Relaxed surfaces of Ti3TaCo8 (R3m)

Miller indices refer to the conventional cell with roughly a = 4.7 Å, c = 23.1 Å. A slab's termination, or an adsorbate's site, needn't be the most stable one. Unless it was free, the lattice is the bulk crystal's, which may come from another functional.

A (0001) slab (16 Co, 2 Ta and 6 Ti atoms, net moment 16 μB), relaxed in r2SCAN with the first 8 atoms held:
24
Lattice="4.7338 0 0 -2.3669 4.0996 0 0 0 28.9065" pbc="T T F"
Co 0 0 11.783
Ti 0 2.733 12.311
Co 1.182 0.683 13.719
Co 3.552 0.683 13.719
Co 2.367 2.735 13.719
Ti 0 2.733 15.187
Co 2.367 1.367 15.653
Ti 0 0 16.106
Ti 0 0 7.564
Co 0 2.733 7.864
Ti 2.367 1.367 8.405
Co 0 1.37 9.83
Co -1.181 3.415 9.83
Co 1.181 3.415 9.83
Ta 2.367 1.367 11.282
Co 2.367 0.007 17.586
Co 1.19 2.046 17.586
Co 3.544 2.046 17.586
Ta 0 0 19.027
Co 0 2.733 19.468
Ti 2.367 1.367 20.217
Co 0 1.352 21.39
Co -1.196 3.423 21.39
Co 1.196 3.423 21.39

A (0001) slab (16 Co, 2 Ta and 6 Ti atoms, net moment 16 μB), relaxed in r2SCAN with the first 8 atoms held:
24
Lattice="4.7338 0 0 -2.3669 4.0996 0 0 0 28.8944" pbc="T T F"
Ti 0 0 12.788
Co 0 2.733 13.254
Ti 2.367 1.367 13.707
Co 0 1.366 15.187
Co -1.184 3.417 15.187
Co 1.184 3.417 15.187
Ta 2.367 1.367 16.619
Co 0 0 17.121
Co 1.171 0.676 7.528
Co 3.563 0.676 7.528
Co 2.367 2.747 7.528
Ta 0 2.733 8.749
Co 2.367 1.367 9.449
Ti 0 0 9.88
Co -1.176 2.054 11.322
Co 1.176 2.054 11.322
Co 0 4.091 11.322
Ti 0 2.733 17.637
Co 1.183 0.683 19.069
Co 3.551 0.683 19.069
Co 2.367 2.734 19.069
Ti 0 2.733 20.474
Co 2.367 1.367 21.03
Ti 0 0 21.307

A (10-11) slab (24 Co, 3 Ta and 9 Ti atoms, net moment 23.6 μB), relaxed in r2SCAN with the first 12 atoms held:
36
Lattice="4.7338 0 0 -2.3669 7.857 0 0 0 26.2578" pbc="T T F"
Ti 2.367 3.587 11.487
Co 0 2.141 11.741
Co -1.184 6.068 11.742
Co 1.184 6.068 11.742
Ti 2.367 0.755 11.987
Co 0 4.283 12.752
Ta 2.367 7.835 13.512
Co 1.185 2.498 13.762
Co 3.549 2.498 13.762
Co 0 6.425 13.762
Ti 2.367 4.967 14.019
Co 2.367 0.71 14.771
Ti 0 2.972 7.646
Co 2.367 1.134 7.747
Co -1.135 5.513 7.757
Co 1.135 5.513 7.757
Ti 2.367 7.847 8.004
Co 2.367 3.582 8.582
Ta 0 7.109 9.53
Co 1.197 1.815 9.691
Co 3.537 1.815 9.691
Co 2.367 5.686 9.731
Ti 0 4.266 10.024
Co 0 0.012 10.701
Ti 0 4.303 15.496
Co 2.367 2.841 15.772
Co -1.184 6.783 15.796
Co 1.184 6.783 15.796
Ti 0 1.456 16.04
Co 2.367 4.991 16.816
Ta 2.367 0.735 17.506
Co 1.193 3.219 17.803
Co 3.541 3.219 17.803
Ti 0 5.617 17.938
Co 2.367 7.05 17.87
Co 0 1.342 18.444

A (01-15) slab (32 Co, 4 Ta and 12 Ti atoms, net moment 31.8 μB), relaxed in r2SCAN with the first 18 atoms held:
48
Lattice="4.7338 0 0 2.3669 10.3224 0 0 0 26.9869" pbc="T T F"
Ti 2.367 4.927 11.692
Co 2.367 9.241 11.856
Ta 4.734 3.25 12.035
Co 1.184 0.82 12.623
Co 3.55 0.82 12.623
Co 4.734 5.983 12.623
Ti 4.734 8.676 13.18
Co 2.367 2.722 13.391
Ti 2.367 7.082 13.596
Co 1.185 4.625 14.161
Co 3.549 4.625 14.161
Co 2.367 9.785 14.16
Ti 4.734 2.213 14.765
Co 4.734 6.527 14.929
Ta 2.367 0.536 15.108
Co 2.367 3.269 15.696
Co 3.55 8.429 15.696
Co 5.918 8.429 15.696
Ti 4.734 2.423 7.703
Co 4.734 5.18 8.059
Co 3.538 10.133 8.292
Co 5.93 10.133 8.292
Co 2.367 1.71 8.716
Ti 4.734 7.622 8.651
Ta 2.367 5.84 9.021
Co 2.367 8.49 9.425
Co 1.179 3.578 9.511
Co 3.554 3.578 9.511
Ti 4.734 1.07 10.122
Co 4.734 5.43 10.356
Ti 4.734 9.761 10.523
Co 2.367 2.205 11.082
Co 3.547 7.33 11.102
Co 5.921 7.33 11.102
Ti 2.367 5.95 16.239
Co 4.734 0.016 16.453
Ti 4.734 4.335 16.69
Co 4.734 7.129 17.243
Co 1.176 1.883 17.281
Co 3.558 1.883 17.281
Ti 4.734 9.993 17.865
Co 2.367 3.788 18.072
Ta 2.367 8.12 18.106
Co 3.575 5.666 18.627
Co 5.892 5.666 18.627
Co 4.734 0.243 18.777
Ti 4.734 3.102 19.081
Co 4.734 8.036 19.307

A (10-14) slab (64 Co, 8 Ta and 24 Ti atoms, net moment 66.3 μB), relaxed in r2SCAN with the first 28 atoms held:
96
Lattice="4.7338 0 0 0 18.9467 0 0 0 28.3357" pbc="T T F"
Ta 0 2.347 12.509
Ti 0 7.114 12.487
Ta 0 11.82 12.509
Ti 0 16.588 12.487
Co 2.367 1.178 13.335
Co 2.367 3.545 13.335
Co 2.367 5.914 13.333
Co 2.367 8.283 13.334
Co 2.367 10.651 13.335
Co 2.367 13.019 13.335
Co 2.367 15.388 13.333
Co 2.367 17.757 13.334
Ti 0 4.765 14.147
Ti 0 14.239 14.147
Ti 0 9.442 14.189
Ti 0 18.915 14.189
Co 1.184 2.36 15.009
Co 3.55 2.36 15.009
Co 1.182 7.098 15.009
Co 3.552 7.098 15.009
Co 1.184 11.834 15.009
Co 3.55 11.834 15.009
Co 1.182 16.572 15.009
Co 3.552 16.572 15.009
Ti 2.367 0.007 15.836
Ti 2.367 9.48 15.836
Ta 2.367 4.713 15.857
Ta 2.367 14.186 15.857
Ti 0 0.305 7.675
Ti 0 4.485 7.761
Co 1.251 2.325 8.329
Co 3.483 2.325 8.329
Co 1.227 16.791 8.308
Co 3.507 16.791 8.308
Co 1.227 6.987 8.357
Co 3.507 6.987 8.357
Co 1.245 11.818 8.435
Co 3.489 11.818 8.435
Ti 2.367 14.31 9.101
Ta 2.367 0.009 9.246
Ti 2.367 4.722 9.224
Ta 2.367 9.408 9.249
Co 0 8.268 9.922
Co 0 10.611 9.937
Co 0 13.093 9.895
Co 0 15.437 9.879
Co 0 1.204 10.038
Co 0 3.541 9.996
Co 0 5.9 10.001
Co 0 17.794 10.009
Ti 2.367 11.906 10.708
Ti 2.367 2.397 10.854
Ti 2.367 7.071 10.87
Ti 2.367 16.541 10.861
Co 1.183 9.466 11.644
Co 3.551 9.466 11.644
Co 1.181 14.219 11.628
Co 3.553 14.219 11.628
Co 1.18 4.726 11.682
Co 3.553 4.726 11.682
Co 1.181 18.944 11.697
Co 3.553 18.944 11.697
Co 0 1.169 16.689
Co 0 3.55 16.688
Co 0 5.922 16.701
Co 0 8.286 16.675
Co 0 10.654 16.663
Co 0 13.017 16.657
Co 0 15.38 16.673
Co 0 17.743 16.704
Ti 2.367 2.332 17.493
Ti 2.367 7.149 17.504
Ti 2.367 16.572 17.517
Ti 2.367 11.81 17.582
Co 1.183 4.737 18.388
Co 3.551 4.737 18.388
Co 1.162 9.506 18.377
Co 3.572 9.506 18.377
Co 1.164 14.156 18.37
Co 3.57 14.156 18.37
Co 1.185 18.928 18.394
Co 3.549 18.928 18.394
Ti 0 2.361 19.148
Ta 0 7.198 19.138
Ti 0 11.841 19.127
Ta 0 16.444 19.145
Co 2.367 8.107 19.811
Co 2.367 15.548 19.805
Co 2.367 10.693 19.917
Co 2.367 12.969 19.908
Co 2.367 1.233 20.049
Co 2.367 3.482 20.04
Co 2.367 5.883 20.083
Co 2.367 17.772 20.088
Ti 0 4.737 20.62
Ti 0 18.915 20.612

A (10-17) slab (32 Co, 4 Ta and 12 Ti atoms, net moment 32.2 μB), relaxed in r2SCAN with the first 19 atoms held:
48
Lattice="4.7338 0 0 -2.3669 12.3032 0 0 0 24.7155" pbc="T T F"
Ti 2.367 4.092 10.535
Co 0 0.464 10.671
Co -1.183 6.616 10.673
Co 1.183 6.616 10.673
Ta 0 9.11 10.849
Co 2.367 10.488 11.318
Ti 0 11.883 11.767
Co 1.185 2.06 11.962
Co 3.549 2.06 11.962
Co 2.367 8.21 11.963
Ti 0 4.576 12.109
Co 2.367 5.932 12.606
Ti 0 7.279 13.113
Co 2.367 3.652 13.25
Co -1.184 9.803 13.251
Co 1.184 9.803 13.251
Ta 2.367 12.298 13.427
Co 2.367 1.373 13.897
Ti 0 2.767 14.345
Co -0.025 12.277 7.661
Ti -0.033 0.925 8.114
Co 1.16 3.323 8.063
Co 3.412 3.377 8.211
Co -0.002 9.502 8.309
Ta 2.382 5.913 8.49
Co 0.009 7.266 8.677
Ti 2.369 8.765 9.138
Co 0.012 5.001 9.31
Co -1.207 11.185 9.332
Co 1.183 11.19 9.332
Ti 2.339 1.404 9.593
Co 0.01 2.756 10.039
Co 0.001 11.406 14.48
Co 1.179 5.268 14.573
Co 3.552 5.269 14.575
Ti 2.366 7.779 14.675
Co 0 9.146 15.19
Ti 2.368 10.478 15.632
Co 1.148 0.61 15.867
Co 3.59 0.608 15.869
Ta 2.367 3.045 15.949
Co -0.001 6.907 15.924
Co 0.001 4.62 16.527
Co 0.001 2.403 16.795
Ti 2.363 5.968 16.792
Ti 0.001 11.156 17.032
Co -1.233 8.615 17.078
Co 1.228 8.617 17.081

A (11-20) slab (40 Co, 5 Ta and 15 Ti atoms, net moment 38.2 μB), relaxed in r2SCAN with the first 24 atoms held:
60
Lattice="8.1992 0 0 2.7331 7.7373 0 0 0 25.5524" pbc="T T F"
Ti 4.1 0.042 11.002
Co 8.201 1.45 11.002
Ti 4.1 2.918 11.002
Co 6.833 3.384 11.002
Ti 1.367 3.837 11.002
Co 5.466 5.317 11.002
Ta 9.566 6.749 11.002
Co 4.1 7.251 11.002
Co 2.049 1.45 12.184
Co 6.149 1.45 12.186
Co 3.417 5.317 12.185
Co 7.516 5.317 12.186
Ti 8.199 0.042 13.369
Co 4.101 1.45 13.369
Ti 8.199 2.918 13.369
Co 2.733 3.384 13.369
Ti 5.466 3.837 13.369
Co 9.565 5.317 13.369
Ta 5.466 6.749 13.369
Co 8.199 7.251 13.369
Co 2.049 1.45 14.553
Co 6.149 1.45 14.551
Co 3.417 5.317 14.552
Co 7.516 5.317 14.552
Co 1.882 1.105 7.534
Co 6.314 1.792 7.547
Co 3.624 5.668 7.548
Co 7.252 5.015 7.574
Co 2.706 3.387 8.52
Co 8.204 7.265 8.52
Co 4.092 1.451 8.592
Co 9.566 5.335 8.611
Ti 10.878 7.73 8.641
Ti 8.24 2.942 8.662
Ti 5.351 3.836 8.657
Ta 5.558 6.778 8.724
Co 6.145 1.427 9.793
Co 2.043 1.483 9.791
Co 3.397 5.301 9.805
Co 7.541 5.326 9.815
Ti 4.136 0.077 15.674
Co 8.198 1.451 15.689
Ti 4.092 2.944 15.691
Co 6.826 3.381 15.682
Ti 1.374 3.831 15.69
Co 5.468 5.318 15.663
Ta 9.578 6.73 15.683
Co 4.084 7.258 15.665
Co 7.407 5.215 17.043
Co 1.91 1.367 17.064
Co 6.275 1.524 17.056
Co 3.529 5.406 17.057
Co 4.099 1.455 17.834
Co 2.729 3.378 17.807
Co 9.572 5.337 17.832
Ta 5.53 6.788 17.791
Co 8.198 7.252 17.842
Ti 8.213 2.989 17.939
Ti 5.415 3.814 17.94
Ti 8.181 0.028 17.959

A (01-18) slab (40 Co, 5 Ta and 15 Ti atoms, net moment 37.4 μB), relaxed in r2SCAN with the first 24 atoms held:
60
Lattice="4.7338 0 0 0 13.3933 0 0 0 25.5823" pbc="T T F"
Co 2.367 0.848 11.027
Co 0 4.195 11.027
Co 2.367 7.543 11.026
Co 0 10.894 11.027
Co 1.183 2.522 12.211
Co 3.551 2.522 12.211
Ta 2.367 5.023 12.195
Ti 0 6.733 12.247
Co 1.185 9.219 12.212
Co 3.549 9.219 12.212
Ti 2.367 11.741 12.226
Ti 0 13.387 12.187
Co 2.367 0.849 13.395
Co 0 4.197 13.394
Co 2.367 7.548 13.395
Co 0 10.895 13.396
Ta 0 1.676 14.564
Ti 2.367 3.387 14.615
Co 1.182 5.873 14.58
Co 3.552 5.873 14.58
Ti 0 8.395 14.594
Ti 2.367 10.041 14.555
Co 1.184 12.569 14.579
Co 3.55 12.569 14.579
Ti 0 0.106 7.624
Ti 2.367 4.973 7.636
Ti 0 6.704 7.613
Co 1.184 2.538 7.746
Co 3.55 2.538 7.746
Co 1.178 9.212 7.76
Co 3.556 9.212 7.76
Ta 2.367 11.685 7.772
Co 2.367 0.707 8.517
Co 0 4.351 8.525
Co 2.367 7.391 8.516
Co 0 11.064 8.511
Ti 0 1.682 9.883
Ti 2.367 3.321 9.866
Co 1.183 5.868 9.896
Co 3.551 5.868 9.896
Ta 0 8.364 9.895
Ti 2.367 10.024 9.934
Co 1.177 12.573 9.91
Co 3.557 12.573 9.91
Co 2.367 0.866 15.774
Co 0 4.184 15.773
Co 2.367 7.566 15.771
Co 0 10.88 15.772
Ti 2.367 4.985 16.931
Ti 0 6.756 16.912
Ta 2.367 11.647 16.883
Ti 0 0.137 16.993
Co 1.192 2.532 17.004
Co 3.542 2.532 17.004
Co 1.174 9.213 17.007
Co 3.56 9.213 17.007
Co 2.367 0.493 18.026
Co 0 4.479 18.009
Co 2.367 7.29 18.01
Co 0 11.297 18.007

A (02-21) slab (48 Co, 6 Ta and 18 Ti atoms, net moment 46.7 μB), relaxed in r2SCAN with the first 26 atoms held:
72
Lattice="4.7338 0 0 -2.3669 15.5348 0 0 0 26.7645" pbc="T T F"
Co 0 10.838 11.147
Ti 0 15.216 11.534
Co 0 1.084 11.656
Co -1.185 8.851 11.658
Co 1.185 8.851 11.658
Ti 2.367 2.546 11.787
Co 2.367 6.862 12.168
Ti 2.367 11.169 12.548
Co 1.184 4.876 12.678
Co 3.55 4.876 12.678
Co 0 12.643 12.679
Ta 2.367 14.07 12.804
Co 0 2.89 13.189
Ti 0 7.268 13.576
Co 1.185 0.903 13.7
Co 3.549 0.903 13.7
Co 2.367 8.671 13.698
Ti 0 10.133 13.829
Co 0 14.449 14.21
Ti 2.367 3.221 14.59
Co 0 4.696 14.721
Co -1.183 12.463 14.72
Co 1.183 12.463 14.72
Ta 2.367 6.122 14.846
Co 2.367 10.477 15.231
Ti 2.367 14.856 15.617
Co 2.367 1.045 7.589
Ti 2.367 15.339 7.585
Co -1.203 9.551 7.738
Co 1.203 9.551 7.738
Ti 0 2.89 7.923
Co 0 7.242 8.305
Ti 0 11.65 8.413
Co 2.367 12.933 8.486
Co 1.182 5.236 8.593
Co 3.552 5.236 8.593
Ta 0 14.443 8.869
Co 2.367 3.215 9.003
Ti 2.367 7.552 9.26
Co 1.183 1.287 9.612
Co 3.551 1.287 9.612
Co 0 9.1 9.617
Ti 2.367 10.486 9.765
Co 2.367 14.801 10.106
Ti 0 3.595 10.535
Co 2.367 5.051 10.633
Co -1.199 12.803 10.612
Co 1.199 12.803 10.612
Ta 0 6.515 10.762
Co 2.367 0.759 15.735
Co -1.177 8.506 15.763
Co 1.177 8.506 15.763
Ti 0 2.189 15.877
Co 0 6.503 16.197
Ti 0 10.846 16.632
Co 1.195 4.511 16.744
Co 3.539 4.511 16.744
Co 2.367 12.249 16.737
Ta 0 13.8 17.028
Co 2.367 2.587 17.375
Ti 2.367 6.935 17.63
Co 1.186 0.574 17.781
Co 3.548 0.574 17.781
Co 0 8.182 17.866
Ti 2.367 9.793 17.915
Co 2.367 14.179 18.198
Ti 0 2.865 18.481
Ta 0 5.839 18.693
Co -1.157 12.206 18.714
Co 1.157 12.206 18.714
Co 2.367 4.767 18.79
Co 0 10.144 18.952

A (11-23) slab (40 Co, 5 Ta and 15 Ti atoms, net moment 40.1 μB), relaxed in r2SCAN with the first 24 atoms held:
60
Lattice="8.1992 0 0 -1.3665 8.0912 0 0 0 25.7874" pbc="T T F"
Ta 1.367 5.762 10.834
Co 4.1 6.242 10.981
Ti 6.833 6.747 11.135
Co 4.101 0.002 11.547
Co -0.683 4.046 11.547
Co 3.417 4.046 11.547
Ti 0 1.406 11.977
Co 2.733 1.851 12.113
Ti 5.466 2.285 12.246
Co 1.366 3.7 12.679
Co 0.683 7.746 12.68
Co 4.782 7.747 12.678
Ta 5.466 5.069 13.097
Co 0 5.549 13.244
Ti 2.733 6.054 13.399
Co 3.417 3.354 13.811
Co 7.516 3.354 13.81
Co 6.834 7.401 13.811
Ti 4.1 0.713 14.24
Co 6.833 1.159 14.376
Ti 1.367 1.592 14.509
Co 5.466 3.008 14.942
Co 0.683 7.055 14.941
Co 4.782 7.054 14.944
Ti 0.018 2.59 7.711
Co 2.859 3.023 7.942
Ti 5.414 3.768 7.952
Co 2.145 0.917 8.141
Co 5.744 1.127 8.197
Co 1.385 4.913 8.379
Ta 5.517 6.647 8.765
Co -0.013 6.834 8.778
Ti 2.688 7.362 8.784
Co -0.781 4.697 9.132
Co 0.005 0.69 9.202
Co 3.52 4.866 9.17
Ti 4.066 2.041 9.795
Co 6.826 2.502 9.86
Ti 1.37 2.977 10.031
Co 2.042 0.338 10.41
Co 6.16 0.355 10.412
Co 5.473 4.376 10.44
Ta 1.35 4.376 15.308
Co 4.103 4.88 15.49
Ti 6.859 5.464 15.637
Co 7.563 2.615 16.068
Co 3.356 2.71 16.104
Co 2.721 6.715 16.095
Ti 0.142 0.083 16.67
Co 2.754 0.493 16.68
Ti 5.441 0.833 16.706
Co 0.728 6.402 17.278
Co 4.714 6.392 17.268
Co 1.397 2.306 17.358
Ta 5.536 3.723 17.43
Co 0.063 4.192 17.599
Ti 2.711 4.67 17.771
Co 6.763 5.937 18.034
Co 7.111 1.861 18.199
Co 3.877 2.034 18.267
